Relaxed crystal structures

TlAgTeO3 (Iba2), relaxed in r2SCAN+rVV10:
{"group": "Iba2", "cell": {"a": 11.119, "b": 14.886, "c": 5.036}, "sites": [["Tl", "8c", 0.1172, 0.0915, 0], ["Ag", "8c", 0.1138, 0.2385, 0.4719], ["Te", "8c", 0.133, 0.3961, 0.9539], ["O", "8c", 0.1082, 0.2721, -0.0046], ["O", "8c", 0.1532, 0.3941, 0.5826], ["O", "8c", 0.2019, 0.0995, 0.536]]}

Tl2TeCl6 (Fm-3m), relaxed in r2SCAN+rVV10:
{"group": "Fm-3m", "cell": {"a": 10.003}, "sites": [["Tl", "8c", 0.25, 0.25, 0.25], ["Te", "4a", 0, 0, 0], ["Cl", "24e", 0.2537, 0, 0]]}

TlTeO2F (Cm), relaxed in r2SCAN+rVV10:
{"group": "Cm", "cell": {"a": 6.527, "b": 6.473, "c": 4.572, "beta": 79.83}, "sites": [["Tl", "2a", 0.49, 0, 0.49], ["Te", "2a", -0.0235, 0, -0.0901], ["O", "4b", 0.1604, 0.216, 0.8238], ["F", "2a", 0.9906, 0, 0.3506]]}

Tl3(TeO3)F (R3), relaxed in r2SCAN+rVV10:
{"group": "R3", "cell": {"a": 7.892, "c": 9.182}, "sites": [["Tl", "9b", 0.3434, 0.1624, 0.167], ["Te", "3a", 0, 0, 0.4891], ["O", "9b", 0.2036, 0.2143, 0.3931], ["F", "3a", 0, 0, 0.074]]}

Tl2WO3(TeO3) (R3m), relaxed in r2SCAN+rVV10:
{"group": "R3m", "cell": {"a": 5.858, "c": 15.805}, "sites": [["Tl", "3a", 0, 0, 0], ["Tl", "3a", 0, 0, 0.4986], ["W", "3a", 0, 0, 0.741], ["Te", "3a", 0, 0, 0.263], ["O", "9b", 0.1545, 0.8455, 0.7935], ["O", "9b", 0.1678, 0.8322, 0.3182]]}

NaTlTeO3 (P31), relaxed in r2SCAN+rVV10:
{"group": "P3_1", "cell": {"a": 6.272, "c": 9.296}, "sites": [["Na", "3a", 0.4959, 0.0838, 0.135], ["Tl", "3a", 0.1616, 0.415, 0.1343], ["Te", "3a", 0.8214, 0.7401, 0.1215], ["O", "3a", 0.1194, -0.0257, 0.0357], ["O", "3a", 0.6011, 0.8127, 0.0244], ["O", "3a", 0.7597, 0.4606, 0.015]]}

NaTlTeO3 (Iba2), relaxed in r2SCAN+rVV10:
{"group": "Iba2", "cell": {"a": 11.242, "b": 14.919, "c": 4.963}, "sites": [["Tl", "8c", 0.1214, 0.0862, 0], ["Na", "8c", 0.1115, 0.2458, 0.4856], ["Te", "8c", 0.1348, 0.3933, 0.9557], ["O", "8c", 0.1037, 0.2703, -0.0016], ["O", "8c", 0.1561, 0.3937, 0.5792], ["O", "8c", 0.202, 0.1062, 0.5345]]}

TlVO2(TeO3) (Cc), relaxed in r2SCAN:
{"group": "Ia", "cell": {"a": 7.823, "b": 8.229, "c": 8.663, "beta": 106.31}, "sites": [["Tl", "4a", 0.25, 0.6495, 0.12], ["Te", "4a", 0.3153, 0.2111, 0.2865], ["V", "4a", 0.0803, 0.0401, -0.0343], ["O", "4a", 0.3884, 0.874, -0.0498], ["O", "4a", 0.1335, -0.0548, 0.1438], ["O", "4a", 0.1339, 0.1362, 0.7706], ["O", "4a", 0.763, 0.7932, 0.0582], ["O", "4a", 1.0081, 0.8602, 0.8227]]}

TlVO2(TeO3) (Cc), relaxed in r2SCAN+rVV10:
{"group": "Ia", "cell": {"a": 7.797, "b": 7.271, "c": 9.039, "beta": 107.37}, "sites": [["Tl", "4a", 0.25, 0.6303, 0.12], ["Te", "4a", 0.3716, 0.1578, 0.2703], ["V", "4a", 0.12, 0.0779, -0.0503], ["O", "4a", 0.4376, 0.8098, -0.0619], ["O", "4a", 0.1801, -0.0217, 0.1462], ["O", "4a", 0.1836, 0.1853, 0.7842], ["O", "4a", 0.8389, 0.7689, 0.0632], ["O", "4a", 0.0546, 0.8747, 0.8416]]}

TlNbTeO5 (Cc), relaxed in r2SCAN+rVV10:
{"group": "Ia", "cell": {"a": 7.258, "b": 7.632, "c": 9.342, "beta": 101.22}, "sites": [["Tl", "4a", 0.25, 0.625, 0.12], ["Te", "4a", 0.3293, 0.1512, 0.2599], ["Nb", "4a", 0.0887, 0.0387, -0.0501], ["O", "4a", 0.3435, 0.8949, -0.0564], ["O", "4a", 0.1234, -0.0393, 0.1513], ["O", "4a", 0.1225, 0.2072, 0.7937], ["O", "4a", 0.7803, 0.7765, 0.0626], ["O", "4a", 0.0028, 0.8516, 0.8084]]}
